Relaxed structures from a DFT study of a free-standing 3.02 nm thick (111) film of W (Im-3m); 33 atomic layers

They can include metastable forms, forms that only their symmetry keeps from distorting, and reference structures, such as a clean host or a free molecule. Many lattices were held, and may come from another functional.

A film (33 W atoms), relaxed in PBEsol:
33
Lattice="4.487 0 0 2.2435 3.8859 0 0 0 44.3" pbc="T T F"
W 4.487 2.591 7.904
W 2.244 1.295 8.612
W 0 0 9.298
W 4.487 2.591 10.379
W 2.244 1.295 11.235
W 0 0 12.159
W 4.487 2.591 13.083
W 2.244 1.295 13.997
W 0 0 14.888
W 4.487 2.591 15.797
W 2.244 1.295 16.698
W 0 0 17.611
W 4.487 2.591 18.522
W 2.244 1.295 19.429
W 0 0 20.336
W 4.487 2.591 21.245
W 2.244 1.295 22.15
W 0 0 23.055
W 4.487 2.591 23.964
W 2.244 1.295 24.871
W 0 0 25.778
W 4.487 2.591 26.689
W 2.244 1.295 27.602
W 0 0 28.503
W 4.487 2.591 29.412
W 2.244 1.295 30.303
W 0 0 31.217
W 4.487 2.591 32.141
W 2.244 1.295 33.065
W 0 0 33.921
W 4.487 2.591 35.002
W 2.244 1.295 35.688
W 0 0 36.396

A film (33 W atoms), relaxed in r2SCAN:
33
Lattice="4.487 0 0 2.2435 3.8859 0 0 0 44.3" pbc="T T F"
W 4.487 2.591 7.769
W 2.244 1.295 8.489
W 0 0 9.19
W 4.487 2.591 10.258
W 2.244 1.295 11.13
W 0 0 12.071
W 4.487 2.591 12.993
W 2.244 1.295 13.921
W 0 0 14.818
W 4.487 2.591 15.739
W 2.244 1.295 16.646
W 0 0 17.569
W 4.487 2.591 18.487
W 2.244 1.295 19.404
W 0 0 20.32
W 4.487 2.591 21.236
W 2.244 1.295 22.15
W 0 0 23.064
W 4.487 2.591 23.98
W 2.244 1.295 24.896
W 0 0 25.813
W 4.487 2.591 26.731
W 2.244 1.295 27.654
W 0 0 28.561
W 4.487 2.591 29.482
W 2.244 1.295 30.379
W 0 0 31.307
W 4.487 2.591 32.229
W 2.244 1.295 33.169
W 0 0 34.042
W 4.487 2.591 35.11
W 2.244 1.295 35.811
W 0 0 36.531
